Relaxed structures: Pm-3m TiTc(110) on Cmcm Gd3NbO7(100)

6 cells of TiTc(110) on 1 of Gd3NbO7(100), with [1-12] along [001]; the film is strained by −0.7% and −1.5% in the plane and +1.4% along its normal. The learned potential PET-MAD placed the film on the substrate, for up to three pairs of terminations. DFT then relaxed up to 6 Å on each side of the interface, with the rest of the substrate held and the rest of the film rigid, and the same atoms of each slab alone.

The strained slab of Pm-3m TiTc(110) alone (36 Tc and 36 Ti atoms), relaxed in r2SCAN+rVV10:
72
Lattice="7.5122 0 0 0 10.5427 0 0 0 24" pbc="T T F"
Tc 3.034 1.149 6.503
Tc 5.539 2.905 6.505
Tc 0.53 4.664 6.504
Tc 3.034 6.421 6.504
Tc 5.538 8.178 6.503
Tc 0.531 9.935 6.505
Ti 5.538 0.271 6.588
Ti 0.53 2.027 6.588
Ti 3.035 3.782 6.589
Ti 5.539 5.542 6.589
Ti 0.531 7.298 6.588
Ti 3.035 9.054 6.588
Ti 1.784 0.27 8.715
Tc 6.792 1.148 8.687
Ti 4.288 2.027 8.716
Tc 1.784 2.906 8.686
Ti 6.792 3.784 8.716
Tc 4.288 4.662 8.686
Ti 1.784 5.542 8.716
Tc 6.792 6.419 8.687
Ti 4.288 7.299 8.716
Tc 1.784 8.177 8.687
Ti 6.792 9.055 8.715
Tc 4.288 9.934 8.686
Ti 5.54 0.27 10.921
Tc 3.035 1.149 10.893
Ti 0.532 2.027 10.921
Tc 5.539 2.906 10.893
Ti 3.035 3.785 10.921
Tc 0.531 4.663 10.893
Ti 5.54 5.542 10.922
Tc 3.035 6.42 10.893
Ti 0.531 7.299 10.921
Tc 5.539 8.177 10.893
Ti 3.036 9.056 10.921
Tc 0.531 9.934 10.893
Ti 1.782 0.27 13.098
Tc 6.793 1.149 13.102
Ti 4.286 2.027 13.098
Tc 1.784 2.907 13.102
Ti 6.79 3.785 13.098
Tc 4.288 4.664 13.102
Ti 1.782 5.542 13.098
Tc 6.793 6.421 13.102
Ti 4.286 7.299 13.098
Tc 1.784 8.178 13.102
Ti 6.79 9.056 13.098
Tc 4.288 9.935 13.102
Ti 5.541 0.273 15.279
Tc 3.037 1.151 15.305
Ti 0.533 2.03 15.279
Tc 5.541 2.908 15.305
Ti 3.037 3.787 15.279
Tc 0.533 4.665 15.305
Ti 5.541 5.544 15.279
Tc 3.037 6.422 15.305
Ti 0.533 7.301 15.279
Tc 5.541 8.179 15.305
Ti 3.037 9.058 15.279
Tc 0.533 9.936 15.305
Ti 1.785 0.266 17.402
Ti 4.289 2.023 17.402
Ti 6.793 3.78 17.402
Ti 1.785 5.537 17.402
Ti 4.289 7.294 17.402
Ti 6.793 9.051 17.402
Tc 6.793 1.147 17.462
Tc 1.785 2.904 17.462
Tc 4.289 4.661 17.462
Tc 6.793 6.418 17.462
Tc 1.785 8.175 17.462
Tc 4.289 9.933 17.462

The interface (30 Gd, 10 Nb, 70 O, 36 Tc and 36 Ti atoms), relaxed in r2SCAN+rVV10:
182
Lattice="7.5122 0 0 0 10.5427 0 0 0 44.8" pbc="T T F"
Gd 1.883 7.858 7.015
Gd 1.874 3.069 7.119
O 3.886 3.815 7.301
O 7.38 3.822 7.297
O 3.361 6.551 7.347
O 0.397 6.562 7.358
O 1.871 1.453 8.403
Nb 3.816 5.159 8.611
Nb 7.456 5.162 8.615
O 1.882 9.184 8.634
O 5.632 9.16 8.62
O 1.878 4.507 8.763
O 5.635 5.748 8.758
O 5.635 1.259 8.911
Gd 3.902 10.514 9.055
Gd 7.367 10.515 9.054
O 7.34 3.948 10.224
O 3.928 3.95 10.226
O 0.206 6.558 10.165
O 3.548 6.56 10.16
Gd 5.634 7.624 10.231
Gd 1.879 2.866 10.429
Gd 5.634 2.575 10.624
Gd 1.879 7.939 10.648
O 0.304 1.277 10.91
O 3.45 1.277 10.909
O 4.032 9.232 10.922
O 7.236 9.232 10.921
Nb 0 0 12.38
Nb 3.756 0 12.38
O 5.634 0.698 12.38
O 5.634 3.838 12.38
O 1.878 3.906 12.38
Gd 0 5.271 12.38
Gd 3.756 5.271 12.38
O 5.634 6.637 12.38
O 1.878 6.705 12.38
O 1.878 9.845 12.38
O 0.239 1.304 13.84
O 3.517 1.304 13.84
O 3.995 9.238 13.84
O 7.274 9.238 13.84
Gd 5.634 2.444 14.105
Gd 1.878 8.098 14.105
Gd 1.878 2.827 14.371
Gd 5.634 7.716 14.371
O 3.995 3.967 14.636
O 7.274 3.967 14.636
O 0.239 6.576 14.636
O 3.517 6.576 14.636
Gd 0 0 16.095
Gd 3.756 0 16.095
O 1.878 1.433 16.095
O 5.634 1.366 16.095
O 1.878 4.574 16.095
Nb 0 5.271 16.095
Nb 3.756 5.271 16.095
O 5.634 5.969 16.095
O 5.634 9.11 16.095
O 1.878 9.177 16.095
O 3.995 3.967 17.555
O 7.274 3.967 17.555
O 0.239 6.576 17.555
O 3.517 6.576 17.555
Gd 1.878 2.827 17.82
Gd 5.634 7.716 17.82
Gd 5.634 2.444 18.085
Gd 1.878 8.098 18.085
O 0.239 1.304 18.35
O 3.517 1.304 18.35
O 3.995 9.238 18.35
O 7.274 9.238 18.35
Gd 3.723 5.279 19.639
Gd 0.047 5.279 19.679
O 1.882 6.635 19.723
O 5.647 6.561 19.712
O 5.632 0.682 19.83
O 1.874 9.817 19.799
Nb 0.01 10.523 19.806
Nb 3.734 10.499 19.827
O 5.618 3.834 19.907
O 1.879 3.823 19.974
O 4.04 9.074 21.087
O 7.302 9.136 21.217
O 0.291 1.242 21.321
O 3.443 1.219 21.382
Gd 5.604 2.337 21.527
Gd 1.939 7.909 21.565
Gd 5.678 7.578 21.683
O 3.586 6.262 21.929
O 0.221 6.398 21.974
Gd 1.818 2.764 22.139
O 7.063 3.658 22.755
O 4.109 3.454 22.967
O 5.732 1.104 23.336
O 1.976 9.209 23.275
Gd 0.036 10.299 23.334
O 1.842 4.727 23.359
O 5.621 5.943 23.38
O 5.56 9.063 23.401
Gd 3.708 0.006 23.517
Nb 3.696 5.235 23.633
Nb 0.018 5.337 23.698
O 1.707 1.408 23.988
Gd 5.809 2.772 24.696
Gd 5.187 7.593 24.871
O 3.02 6.584 24.952
O 7.401 6.691 25.264
O 0.029 4.115 25.385
O 4.747 4.669 25.478
Ti 1.811 1.56 25.932
Ti 1.65 7.062 26.515
Ti 6.585 5.289 26.832
Tc 4.062 0.925 26.852
Tc 1.503 9.764 26.887
Ti 6.473 10.462 26.88
Ti 3.913 3.502 26.981
Tc 1.499 4.291 26.98
Tc 3.957 6.129 26.979
Tc 6.642 7.988 27.056
Ti 3.953 8.898 27.215
Tc 6.975 2.452 27.267
Tc 0.285 0.97 28.996
Tc 0.316 6.207 29.018
Ti 2.77 0.097 29.126
Tc 2.728 2.688 29.073
Tc 5.291 4.428 29.063
Ti 2.802 5.346 29.09
Ti 5.306 7.05 29.149
Tc 2.782 7.958 29.107
Ti 0.327 8.818 29.112
Tc 5.325 9.726 29.128
Ti 5.258 1.819 29.151
Ti 0.294 3.701 29.26
Ti 6.555 0.054 31.336
Tc 4.04 0.943 31.309
Ti 1.545 1.827 31.322
Tc 6.543 2.686 31.316
Ti 4.044 3.586 31.324
Tc 1.553 4.471 31.329
Tc 4.05 6.217 31.306
Ti 1.54 7.101 31.313
Tc 6.565 7.961 31.305
Ti 4.046 8.859 31.345
Tc 1.539 9.748 31.293
Ti 6.543 5.341 31.362
Ti 2.793 0.065 33.519
Tc 0.292 0.944 33.523
Ti 5.297 1.822 33.519
Tc 2.796 2.701 33.523
Ti 0.289 3.579 33.519
Tc 5.3 4.458 33.523
Ti 2.793 5.336 33.519
Tc 0.292 6.216 33.523
Ti 5.297 7.093 33.519
Tc 2.796 7.973 33.523
Ti 0.289 8.851 33.519
Tc 5.3 9.73 33.523
Ti 6.552 0.067 35.7
Tc 4.048 0.945 35.725
Ti 1.544 1.824 35.7
Tc 6.552 2.702 35.725
Ti 4.048 3.582 35.7
Tc 1.544 4.46 35.725
Ti 6.552 5.339 35.7
Tc 4.048 6.217 35.725
Ti 1.544 7.096 35.7
Tc 6.552 7.974 35.725
Ti 4.048 8.853 35.7
Tc 1.544 9.731 35.725
Ti 2.796 0.06 37.823
Ti 5.3 1.817 37.823
Ti 0.292 3.574 37.823
Ti 2.796 5.332 37.823
Ti 5.3 7.089 37.823
Ti 0.292 8.846 37.823
Tc 0.292 0.942 37.882
Tc 2.796 2.699 37.882
Tc 5.3 4.456 37.882
Tc 0.292 6.213 37.882
Tc 2.796 7.97 37.882
Tc 5.3 9.727 37.882
